Relaxed structures: P63/mmc Hf3Al3C5(0001) on F-43m BeTe(110)

12 cells of Hf3Al3C5(0001) on 5 of BeTe(110), with [1-210] along [1-11]; the film is strained by +0.4% and −1.6% in the plane and +0.4% along its normal. The learned potential PET-MAD placed the film on the substrate, for up to three pairs of terminations. DFT then relaxed up to 6 Å on each side of the interface, with the rest of the substrate held and the rest of the film rigid, and the same atoms of each slab alone.

The interface (36 Al, 50 Be, 60 C, 36 Hf and 50 Te atoms), relaxed in r2SCAN+rVV10:
232
Lattice="-7.983 5.6448 0 -3.9915 -11.2897 0 0 0 46.08" pbc="T T F"
Te -3.986 -9.989 6.791
Te -7.978 -4.344 6.791
Te -3.986 -4.344 6.791
Te -7.978 1.301 6.791
Te -3.986 1.301 6.791
Be -5.982 -8.877 7.432
Be -9.974 -3.232 7.432
Be -5.982 -3.232 7.432
Be -1.99 -3.232 7.432
Be -5.982 2.413 7.432
Be -3.989 -11.277 8.872
Be -7.981 -5.632 8.872
Be -3.989 -5.632 8.872
Be -7.981 0.013 8.872
Be -3.989 0.013 8.872
Te -9.976 -7.053 8.955
Te -5.985 -7.053 8.955
Te -9.976 -1.408 8.955
Te -5.985 -1.408 8.955
Te -1.993 -1.408 8.955
Te -3.99 -9.89 10.919
Be -5.985 -8.478 10.946
Te -7.981 -4.246 10.919
Te -3.989 -4.246 10.919
Be -9.977 -2.833 10.946
Be -5.985 -2.833 10.946
Be -1.994 -2.833 10.946
Te -7.981 1.399 10.919
Te -3.989 1.399 10.919
Be -5.985 2.812 10.946
Te -5.987 -7.056 12.916
Be -7.983 -5.645 12.916
Be -3.991 -5.645 12.916
Te -9.979 -1.411 12.916
Te -5.987 -1.411 12.916
Te -1.996 -1.411 12.916
Be -7.983 0 12.916
Be -3.991 0 12.916
Be 0 0 12.916
Te -5.987 4.234 12.916
Te -3.991 -9.879 14.912
Be -5.987 -8.467 14.912
Te -7.983 -4.234 14.912
Te -3.991 -4.234 14.912
Be -9.979 -2.822 14.912
Be -5.987 -2.822 14.912
Be -1.996 -2.822 14.912
Te -7.983 1.411 14.912
Te -3.991 1.411 14.912
Be -5.987 2.822 14.912
Te -5.987 -7.056 16.907
Be -7.983 -5.645 16.907
Be -3.991 -5.645 16.907
Te -9.979 -1.411 16.907
Te -5.987 -1.411 16.907
Te -1.996 -1.411 16.907
Be -7.983 0 16.907
Be -3.991 0 16.907
Be 0 0 16.907
Te -5.987 4.234 16.907
Te -3.991 -9.879 18.903
Be -5.987 -8.467 18.903
Te -7.983 -4.234 18.903
Te -3.991 -4.234 18.903
Be -9.979 -2.822 18.903
Be -5.987 -2.822 18.903
Be -1.996 -2.822 18.903
Te -7.983 1.411 18.903
Te -3.991 1.411 18.903
Be -5.987 2.822 18.903
Be -3.993 -11.272 20.933
Te -5.973 -7.074 20.892
Te -9.966 -7.023 20.869
Be -4.015 -5.652 20.89
Be -7.955 -5.641 20.903
Te -10.012 -1.436 20.896
Te -5.992 -1.426 20.906
Te -2.007 -1.384 20.851
Be -8.004 -0.042 20.866
Be -3.996 -0.009 20.873
Be -2.063 -2.893 22.72
Te -8.027 1.464 22.741
Be -5.979 2.738 22.733
Te -3.946 1.417 22.83
Be -5.981 -8.502 22.877
Te -4.028 -4.264 22.906
Te -7.987 -4.234 22.911
Be -9.95 -2.88 22.866
Be -5.998 -2.815 22.919
Te -3.992 -9.951 23.046
Te -6.046 -6.942 24.765
Te -2.162 -1.653 24.763
Te -9.806 -1.372 24.758
Te -6.012 -1.026 24.774
Te -5.969 4.005 24.778
Be -3.919 -5.685 24.893
Be -8.179 -5.583 24.93
Be -3.736 0.206 24.913
Be -8.084 0.428 24.901
Be -8.069 5.282 24.866
Al -2.981 0.951 27.15
Al -8.526 1.422 27.13
Al -3.64 -5.515 27.229
Al -9.074 -5.102 27.188
Al -6.562 -7.031 27.343
Al -3.177 -2.317 27.304
Al -8.948 -1.834 27.312
Al -5.932 -0.48 27.336
Al -5.615 2.893 27.282
Al -8.246 4.822 27.275
Al -3.927 -8.912 27.384
Al -6.239 -3.731 27.374
C -5.804 -8.776 28.071
C -2.856 -7.322 28.099
C -8.44 -6.877 28.111
C -5.508 -5.437 28.143
C -11.053 -4.95 28.074
C -2.447 -4.028 28.088
C -8.11 -3.511 28.109
C -5.087 -2.193 28.065
C -2.141 -0.722 28.139
C -7.805 -0.311 28.133
C -4.868 1.142 28.069
C -7.481 3.052 28.067
Hf -7.687 -8.592 29.538
Hf -10.327 -6.673 29.521
Hf -1.335 -2.455 29.534
Hf -4 -0.573 29.547
Hf -9.672 -0.079 29.517
Hf -6.699 1.308 29.547
Hf -5.041 -10.461 29.577
Hf -4.671 -7.138 29.578
Hf -7.34 -5.29 29.601
Hf -4.332 -3.867 29.593
Hf -9.993 -3.401 29.561
Hf -7.024 -1.987 29.593
C -3.912 -8.892 30.84
C -6.578 -7.015 30.842
C -3.578 -5.6 30.836
C -9.229 -5.124 30.835
C -3.243 -2.302 30.841
C -8.901 -1.836 30.844
C -5.91 -0.419 30.833
C -2.918 0.986 30.825
C -8.564 1.461 30.826
C -5.575 2.869 30.83
C -8.23 4.755 30.832
C -6.235 -3.709 30.851
Hf -5.793 -8.733 32.193
Hf -2.795 -7.318 32.194
Hf -8.463 -6.862 32.19
Hf -5.466 -5.444 32.21
Hf -11.126 -4.967 32.195
Hf -2.467 -4.025 32.197
Hf -8.128 -3.555 32.206
Hf -5.123 -2.144 32.196
Hf -2.138 -0.744 32.199
Hf -7.798 -0.262 32.196
Hf -4.804 1.147 32.191
Hf -7.456 3.036 32.188
C -5.016 -10.456 33.538
C -7.677 -8.574 33.538
C -4.683 -7.163 33.538
C -10.338 -6.692 33.538
C -7.344 -5.281 33.538
C -4.35 -3.87 33.538
C -10.005 -3.4 33.538
C -1.357 -2.459 33.538
C -7.011 -1.988 33.538
C -4.018 -0.577 33.538
C -9.672 -0.107 33.538
C -6.679 1.305 33.538
Hf -3.911 -8.892 34.838
Hf -6.572 -7.011 34.838
Hf -3.579 -5.6 34.838
Hf -9.233 -5.129 34.838
Hf -6.24 -3.718 34.838
Hf -3.246 -2.307 34.838
Hf -8.901 -1.836 34.838
Hf -5.907 -0.425 34.838
Hf -2.913 0.986 34.838
Hf -8.568 1.457 34.838
Hf -5.574 2.868 34.838
Hf -8.236 4.749 34.838
C -5.792 -8.729 36.225
C -2.798 -7.318 36.225
C -8.453 -6.847 36.225
C -5.459 -5.436 36.225
C -11.114 -4.965 36.225
C -2.466 -4.025 36.225
C -8.12 -3.554 36.225
C -5.127 -2.143 36.225
C -2.133 -0.732 36.225
C -7.788 -0.262 36.225
C -4.794 1.15 36.225
C -7.455 3.031 36.225
Al -5.016 -10.453 37.138
Al -7.677 -8.571 37.138
Al -4.683 -7.16 37.138
Al -10.338 -6.69 37.138
Al -7.344 -5.279 37.138
Al -4.351 -3.867 37.138
Al -10.005 -3.397 37.138
Al -1.357 -2.456 37.138
Al -7.012 -1.986 37.138
Al -4.018 -0.574 37.138
Al -9.673 -0.104 37.138
Al -6.679 1.307 37.138
C -5.021 -10.461 39.098
C -7.682 -8.579 39.098
C -4.688 -7.168 39.098
C -10.343 -6.698 39.098
C -7.349 -5.286 39.098
C -4.356 -3.875 39.098
C -10.01 -3.405 39.098
C -1.362 -2.464 39.098
C -7.017 -1.993 39.098
C -4.023 -0.582 39.098
C -9.678 -0.112 39.098
C -6.684 1.299 39.098
Al -5.787 -8.721 39.328
Al -2.793 -7.31 39.328
Al -8.448 -6.839 39.328
Al -5.454 -5.428 39.328
Al -11.109 -4.958 39.328
Al -2.461 -4.017 39.328
Al -8.115 -3.547 39.328
Al -5.122 -2.136 39.328
Al -2.128 -0.724 39.328
Al -7.783 -0.254 39.328
Al -4.789 1.157 39.328
Al -7.45 3.039 39.328

The strained slab of P63/mmc Hf3Al3C5(0001) alone (36 Al, 60 C and 36 Hf atoms), relaxed in r2SCAN+rVV10:
132
Lattice="-7.983 5.6448 0 -3.9915 -11.2897 0 0 0 25.6" pbc="T T F"
Al -3.919 -8.911 6.808
Al -6.58 -7.029 6.808
Al -3.587 -5.617 6.807
Al -9.241 -5.148 6.808
Al -6.248 -3.737 6.808
Al -3.253 -2.326 6.807
Al -8.909 -1.855 6.808
Al -5.915 -0.444 6.808
Al -2.921 0.968 6.808
Al -8.577 1.438 6.807
Al -5.583 2.85 6.808
Al -8.244 4.731 6.808
C -5.809 -8.76 7.443
C -2.815 -7.349 7.445
C -8.47 -6.879 7.444
C -5.476 -5.467 7.445
C -11.131 -4.997 7.444
C -2.483 -4.056 7.448
C -8.137 -3.586 7.444
C -5.143 -2.175 7.442
C -2.15 -0.763 7.444
C -7.805 -0.293 7.444
C -4.811 1.118 7.443
C -7.472 3 7.444
Hf -5.021 -10.467 9.053
Hf -7.683 -8.585 9.053
Hf -4.689 -7.174 9.052
Hf -10.344 -6.704 9.053
Hf -7.35 -5.292 9.053
Hf -4.356 -3.882 9.052
Hf -10.011 -3.411 9.053
Hf -1.363 -2.47 9.052
Hf -7.018 -2 9.053
Hf -4.023 -0.588 9.052
Hf -9.679 -0.118 9.052
Hf -6.685 1.293 9.052
C -3.92 -8.908 10.267
C -6.582 -7.026 10.267
C -3.588 -5.615 10.267
C -9.242 -5.145 10.267
C -6.249 -3.733 10.267
C -3.255 -2.322 10.267
C -8.91 -1.852 10.267
C -5.916 -0.441 10.267
C -2.923 0.971 10.267
C -8.577 1.441 10.267
C -5.584 2.852 10.267
C -8.245 4.734 10.267
Hf -5.806 -8.752 11.643
Hf -2.813 -7.34 11.643
Hf -8.467 -6.87 11.643
Hf -5.474 -5.459 11.643
Hf -11.129 -4.989 11.643
Hf -2.48 -4.048 11.643
Hf -8.135 -3.577 11.643
Hf -5.141 -2.166 11.643
Hf -2.148 -0.755 11.643
Hf -7.803 -0.284 11.643
Hf -4.809 1.127 11.643
Hf -7.47 3.008 11.643
C -5.03 -10.475 12.977
C -7.691 -8.593 12.977
C -4.697 -7.182 12.977
C -10.352 -6.712 12.977
C -7.358 -5.301 12.977
C -4.365 -3.889 12.977
C -10.019 -3.419 12.977
C -1.371 -2.478 12.977
C -7.026 -2.008 12.977
C -4.032 -0.596 12.977
C -9.687 -0.126 12.977
C -6.693 1.285 12.977
Hf -3.926 -8.912 14.277
Hf -6.587 -7.03 14.277
Hf -3.593 -5.619 14.277
Hf -9.248 -5.149 14.277
Hf -6.254 -3.737 14.277
Hf -3.261 -2.326 14.277
Hf -8.915 -1.856 14.277
Hf -5.922 -0.445 14.277
Hf -2.928 0.967 14.277
Hf -8.583 1.437 14.277
Hf -5.589 2.848 14.277
Hf -8.25 4.73 14.277
C -5.806 -8.748 15.664
C -2.813 -7.337 15.664
C -8.467 -6.867 15.664
C -5.474 -5.455 15.664
C -11.128 -4.985 15.664
C -2.48 -4.044 15.664
C -8.135 -3.574 15.664
C -5.141 -2.162 15.664
C -2.147 -0.751 15.664
C -7.802 -0.281 15.664
C -4.809 1.13 15.664
C -7.47 3.012 15.664
Al -5.03 -10.472 16.578
Al -7.691 -8.591 16.578
Al -4.698 -7.18 16.578
Al -10.352 -6.709 16.578
Al -7.359 -5.298 16.578
Al -4.365 -3.887 16.578
Al -10.02 -3.416 16.578
Al -1.372 -2.476 16.578
Al -7.026 -2.005 16.578
Al -4.033 -0.594 16.578
Al -9.687 -0.123 16.578
Al -6.694 1.288 16.578
C -5.035 -10.48 18.537
C -7.697 -8.598 18.537
C -4.703 -7.187 18.537
C -10.357 -6.717 18.537
C -7.364 -5.306 18.537
C -4.37 -3.894 18.537
C -10.025 -3.424 18.537
C -1.377 -2.483 18.537
C -7.031 -2.013 18.537
C -4.038 -0.602 18.537
C -9.692 -0.131 18.537
C -6.699 1.28 18.537
Al -5.801 -8.741 18.768
Al -2.808 -7.329 18.768
Al -8.463 -6.859 18.768
Al -5.469 -5.448 18.768
Al -11.124 -4.977 18.768
Al -2.475 -4.037 18.768
Al -8.13 -3.566 18.768
Al -5.136 -2.155 18.768
Al -2.143 -0.744 18.768
Al -7.797 -0.273 18.768
Al -4.804 1.138 18.768
Al -7.465 3.02 18.768

The interface (36 Al, 50 Be, 60 C, 36 Hf and 50 Te atoms), relaxed in r2SCAN+rVV10:
232
Lattice="-7.983 5.6448 0 -3.9915 -11.2897 0 0 0 46.08" pbc="T T F"
Te -3.986 -9.989 6.563
Te -7.978 -4.344 6.563
Te -3.986 -4.344 6.563
Te -7.978 1.301 6.563
Te -3.986 1.301 6.563
Be -5.982 -8.877 7.204
Be -9.974 -3.232 7.204
Be -5.982 -3.232 7.204
Be -1.99 -3.232 7.204
Be -5.982 2.413 7.204
Be -3.989 -11.277 8.644
Be -7.981 -5.632 8.644
Be -3.989 -5.632 8.644
Be -7.981 0.013 8.644
Be -3.989 0.013 8.644
Te -9.976 -7.053 8.727
Te -5.985 -7.053 8.727
Te -9.976 -1.408 8.727
Te -5.985 -1.408 8.727
Te -1.993 -1.408 8.727
Te -3.99 -9.89 10.691
Be -5.985 -8.478 10.717
Te -7.981 -4.246 10.691
Te -3.989 -4.246 10.691
Be -9.977 -2.833 10.717
Be -5.985 -2.833 10.717
Be -1.994 -2.833 10.717
Te -7.981 1.399 10.691
Te -3.989 1.399 10.691
Be -5.985 2.812 10.717
Te -5.987 -7.056 12.688
Be -7.983 -5.645 12.688
Be -3.991 -5.645 12.688
Te -9.979 -1.411 12.688
Te -5.987 -1.411 12.688
Te -1.996 -1.411 12.688
Be -7.983 0 12.688
Be -3.991 0 12.688
Be 0 0 12.688
Te -5.987 4.234 12.688
Te -3.991 -9.879 14.683
Be -5.987 -8.467 14.683
Te -7.983 -4.234 14.683
Te -3.991 -4.234 14.683
Be -9.979 -2.822 14.683
Be -5.987 -2.822 14.683
Be -1.996 -2.822 14.683
Te -7.983 1.411 14.683
Te -3.991 1.411 14.683
Be -5.987 2.822 14.683
Te -5.987 -7.056 16.679
Be -7.983 -5.645 16.679
Be -3.991 -5.645 16.679
Te -9.979 -1.411 16.679
Te -5.987 -1.411 16.679
Te -1.996 -1.411 16.679
Be -7.983 0 16.679
Be -3.991 0 16.679
Be 0 0 16.679
Te -5.987 4.234 16.679
Te -3.991 -9.879 18.675
Be -5.987 -8.467 18.675
Te -7.983 -4.234 18.675
Te -3.991 -4.234 18.675
Be -9.979 -2.822 18.675
Be -5.987 -2.822 18.675
Be -1.996 -2.822 18.675
Te -7.983 1.411 18.675
Te -3.991 1.411 18.675
Be -5.987 2.822 18.675
Te -5.998 -7.05 20.64
Be -3.99 -5.678 20.623
Te -9.969 -1.407 20.644
Te -5.978 -1.396 20.642
Be -7.986 5.617 20.644
Te -9.978 -7.052 20.657
Be -7.992 -5.622 20.692
Te -2.009 -1.417 20.675
Be -7.972 0.002 20.659
Be -3.996 0.05 20.715
Be -6.041 -2.891 22.549
Te -4.002 -9.862 22.63
Be -6.099 -8.525 22.563
Te -4.005 -4.232 22.613
Be -9.914 -2.886 22.576
Te -7.981 -4.295 22.703
Be -2.02 -2.844 22.671
Te -4.004 1.349 22.749
Te -7.949 1.448 22.691
Be -5.855 2.836 22.65
Be -4.008 -5.995 24.166
Be -8.013 -0.348 24.238
Be -7.968 5.378 24.294
Te -6.066 -1.649 24.633
Te -5.956 -7.21 24.656
Te -9.882 -7.034 24.704
Te -10.017 -1.547 24.651
Te -2.045 -1.417 24.657
Be -7.788 -6.167 25.84
Be -4.183 -1.151 25.941
Al -5.547 -2.794 27.432
Al -8.92 -7.556 27.546
Al -5.725 -6.083 27.515
Al -2.319 -1.382 27.538
Al -6.115 -9.327 27.57
Al -3.123 -7.936 27.566
C -7.719 -5.928 27.557
Al -2.806 -4.654 27.648
Al -8.506 -4.107 27.58
C -4.316 -1.202 27.637
Al -8.158 -0.887 27.643
Al -5.16 0.593 27.616
Al -7.818 2.396 27.644
Al -11.457 -5.585 27.661
C -4.716 -4.481 27.789
C -7.042 0.66 27.843
C -4.021 2.095 27.842
C -5.01 -7.798 27.898
C -10.371 -4.035 27.867
C -1.709 -3.128 27.922
C -7.384 -2.614 27.887
C -10.04 -0.735 27.923
C -1.37 0.234 27.864
C -6.763 3.959 27.945
Al -7.698 -5.913 29.73
Al -4.341 -1.214 29.733
Al -5.018 -7.784 29.825
Al -4.713 -4.481 29.768
Al -10.358 -4.012 29.814
Al -1.702 -3.09 29.844
Al -7.354 -2.614 29.816
Al -10.028 -0.733 29.846
Al -1.373 0.224 29.811
Al -7.036 0.678 29.809
Al -4.02 2.101 29.797
Al -6.707 3.97 29.861
C -5.131 0.508 30.649
C -6.142 -9.35 30.718
C -3.145 -7.945 30.74
C -8.787 -7.457 30.67
C -5.828 -6.052 30.657
C -11.465 -5.585 30.727
C -2.829 -4.65 30.723
C -8.461 -4.201 30.668
C -5.459 -2.753 30.664
C -2.49 -1.353 30.684
C -8.133 -0.887 30.722
C -7.802 2.396 30.738
Hf -4.258 -9.519 32.108
Hf -6.92 -7.637 32.097
Hf -3.926 -6.222 32.103
Hf -9.577 -5.754 32.101
Hf -6.588 -4.351 32.093
Hf -3.597 -2.936 32.097
Hf -9.246 -2.464 32.106
Hf -0.602 -1.521 32.113
Hf -6.249 -1.054 32.092
Hf -3.26 0.358 32.093
Hf -8.914 0.826 32.112
Hf -5.922 2.235 32.105
C -5.03 -7.789 33.393
C -7.691 -5.907 33.393
C -4.697 -4.496 33.393
C -10.352 -4.026 33.393
C -1.704 -3.085 33.393
C -7.358 -2.615 33.393
C -4.365 -1.203 33.393
C -10.019 -0.733 33.393
C -1.371 0.208 33.393
C -7.026 0.678 33.393
C -4.032 2.089 33.393
C -6.693 3.971 33.393
Hf -6.137 -9.356 34.755
Hf -3.144 -7.945 34.755
Hf -8.798 -7.474 34.755
Hf -5.805 -6.063 34.755
Hf -11.459 -5.593 34.755
Hf -2.811 -4.652 34.755
Hf -8.466 -4.181 34.755
Hf -5.472 -2.77 34.755
Hf -2.478 -1.359 34.755
Hf -8.133 -0.889 34.755
Hf -5.139 0.523 34.755
Hf -7.8 2.404 34.755
C -4.251 -9.512 36.121
C -6.912 -7.63 36.121
C -3.918 -6.219 36.121
C -9.573 -5.749 36.121
C -6.579 -4.338 36.121
C -3.586 -2.926 36.121
C -9.24 -2.456 36.121
C -0.592 -1.515 36.121
C -6.247 -1.045 36.121
C -3.253 0.366 36.121
C -8.908 0.837 36.121
C -5.914 2.248 36.121
Hf -5.022 -7.78 37.333
Hf -7.683 -5.898 37.333
Hf -4.69 -4.487 37.333
Hf -10.344 -4.017 37.333
Hf -1.696 -3.076 37.333
Hf -7.351 -2.606 37.333
Hf -4.357 -1.194 37.333
Hf -10.012 -0.724 37.333
Hf -1.363 0.217 37.333
Hf -7.018 0.687 37.333
Hf -4.024 2.099 37.333
Hf -6.686 3.98 37.333
C -6.136 -9.36 38.974
C -3.143 -7.949 38.974
C -8.797 -7.479 38.974
C -5.804 -6.067 38.974
C -11.458 -5.597 38.974
C -2.81 -4.656 38.974
C -8.465 -4.186 38.974
C -5.471 -2.775 38.974
C -2.477 -1.364 38.974
C -8.132 -0.893 38.974
C -5.138 0.518 38.974
C -7.799 2.4 38.974
Al -4.246 -9.509 39.556
Al -6.907 -7.627 39.556
Al -3.913 -6.216 39.556
Al -9.568 -5.746 39.556
Al -6.574 -4.335 39.556
Al -3.581 -2.923 39.556
Al -9.236 -2.453 39.556
Al -0.587 -1.512 39.556
Al -6.242 -1.042 39.556
Al -3.248 0.369 39.556
Al -8.903 0.84 39.556
Al -5.909 2.251 39.556

The strained slab of P63/mmc Hf3Al3C5(0001) alone (36 Al, 60 C and 36 Hf atoms), relaxed in r2SCAN+rVV10:
132
Lattice="-7.983 5.6448 0 -3.9915 -11.2897 0 0 0 25.6" pbc="T T F"
Al -6.133 -9.34 6.832
Al -3.14 -7.928 6.832
Al -8.794 -7.458 6.832
Al -5.801 -6.047 6.832
Al -11.455 -5.577 6.832
Al -2.807 -4.635 6.832
Al -8.462 -4.165 6.832
Al -5.468 -2.754 6.832
Al -2.474 -1.343 6.832
Al -8.129 -0.872 6.832
Al -5.135 0.539 6.832
Al -7.796 2.42 6.832
C -5.037 -7.786 7.054
C -7.698 -5.904 7.054
C -4.705 -4.493 7.054
C -10.359 -4.022 7.054
C -1.711 -3.082 7.054
C -7.365 -2.611 7.054
C -4.372 -1.2 7.054
C -10.026 -0.729 7.054
C -1.378 0.211 7.054
C -7.033 0.681 7.055
C -4.039 2.093 7.055
C -6.7 3.974 7.054
Al -5.031 -7.779 9.02
Al -7.692 -5.897 9.02
Al -4.699 -4.486 9.02
Al -10.353 -4.015 9.02
Al -1.705 -3.075 9.02
Al -7.36 -2.604 9.02
Al -4.366 -1.193 9.02
Al -10.021 -0.723 9.02
Al -1.373 0.218 9.02
Al -7.027 0.689 9.02
Al -4.034 2.1 9.02
Al -6.695 3.982 9.02
C -6.14 -9.347 9.918
C -3.147 -7.936 9.918
C -8.801 -7.465 9.918
C -5.808 -6.054 9.918
C -11.462 -5.583 9.918
C -2.814 -4.643 9.918
C -8.469 -4.172 9.918
C -5.475 -2.761 9.918
C -2.482 -1.35 9.918
C -8.136 -0.879 9.918
C -5.143 0.532 9.918
C -7.803 2.413 9.918
Hf -4.26 -9.514 11.319
Hf -6.921 -7.632 11.319
Hf -3.927 -6.221 11.319
Hf -9.582 -5.75 11.319
Hf -6.588 -4.339 11.319
Hf -3.595 -2.928 11.319
Hf -9.249 -2.457 11.319
Hf -0.601 -1.517 11.319
Hf -6.256 -1.046 11.319
Hf -3.262 0.365 11.319
Hf -8.917 0.835 11.319
Hf -5.923 2.247 11.319
C -5.031 -7.782 12.613
C -7.692 -5.9 12.613
C -4.699 -4.489 12.613
C -10.354 -4.019 12.613
C -1.705 -3.078 12.613
C -7.36 -2.607 12.613
C -4.366 -1.196 12.613
C -10.021 -0.726 12.613
C -1.373 0.215 12.613
C -7.027 0.685 12.613
C -4.034 2.097 12.613
C -6.695 3.978 12.613
Hf -6.139 -9.349 13.975
Hf -3.145 -7.937 13.975
Hf -8.8 -7.467 13.975
Hf -5.806 -6.056 13.975
Hf -11.461 -5.585 13.975
Hf -2.812 -4.645 13.975
Hf -8.467 -4.174 13.975
Hf -5.473 -2.763 13.975
Hf -2.48 -1.352 13.975
Hf -8.134 -0.881 13.975
Hf -5.141 0.53 13.975
Hf -7.802 2.411 13.975
C -4.252 -9.505 15.341
C -6.913 -7.623 15.341
C -3.92 -6.212 15.341
C -9.574 -5.742 15.341
C -6.581 -4.33 15.341
C -3.587 -2.919 15.341
C -9.242 -2.449 15.341
C -0.594 -1.508 15.341
C -6.248 -1.038 15.341
C -3.255 0.374 15.341
C -8.909 0.844 15.341
C -5.915 2.255 15.341
Hf -5.024 -7.773 16.553
Hf -7.685 -5.891 16.553
Hf -4.691 -4.48 16.553
Hf -10.346 -4.01 16.553
Hf -1.698 -3.069 16.553
Hf -7.352 -2.598 16.553
Hf -4.359 -1.187 16.553
Hf -10.013 -0.717 16.553
Hf -1.365 0.224 16.553
Hf -7.02 0.694 16.553
Hf -4.026 2.106 16.553
Hf -6.687 3.987 16.553
C -6.138 -9.353 18.194
C -3.144 -7.942 18.194
C -8.799 -7.471 18.194
C -5.805 -6.06 18.194
C -11.46 -5.59 18.194
C -2.811 -4.649 18.194
C -8.466 -4.179 18.194
C -5.473 -2.768 18.194
C -2.479 -1.356 18.194
C -8.133 -0.886 18.194
C -5.14 0.525 18.194
C -7.801 2.407 18.194
Al -4.248 -9.502 18.776
Al -6.909 -7.62 18.776
Al -3.915 -6.209 18.776
Al -9.57 -5.738 18.776
Al -6.576 -4.327 18.776
Al -3.582 -2.916 18.776
Al -9.237 -2.446 18.776
Al -0.589 -1.505 18.776
Al -6.243 -1.035 18.776
Al -3.25 0.377 18.776
Al -8.904 0.847 18.776
Al -5.911 2.258 18.776
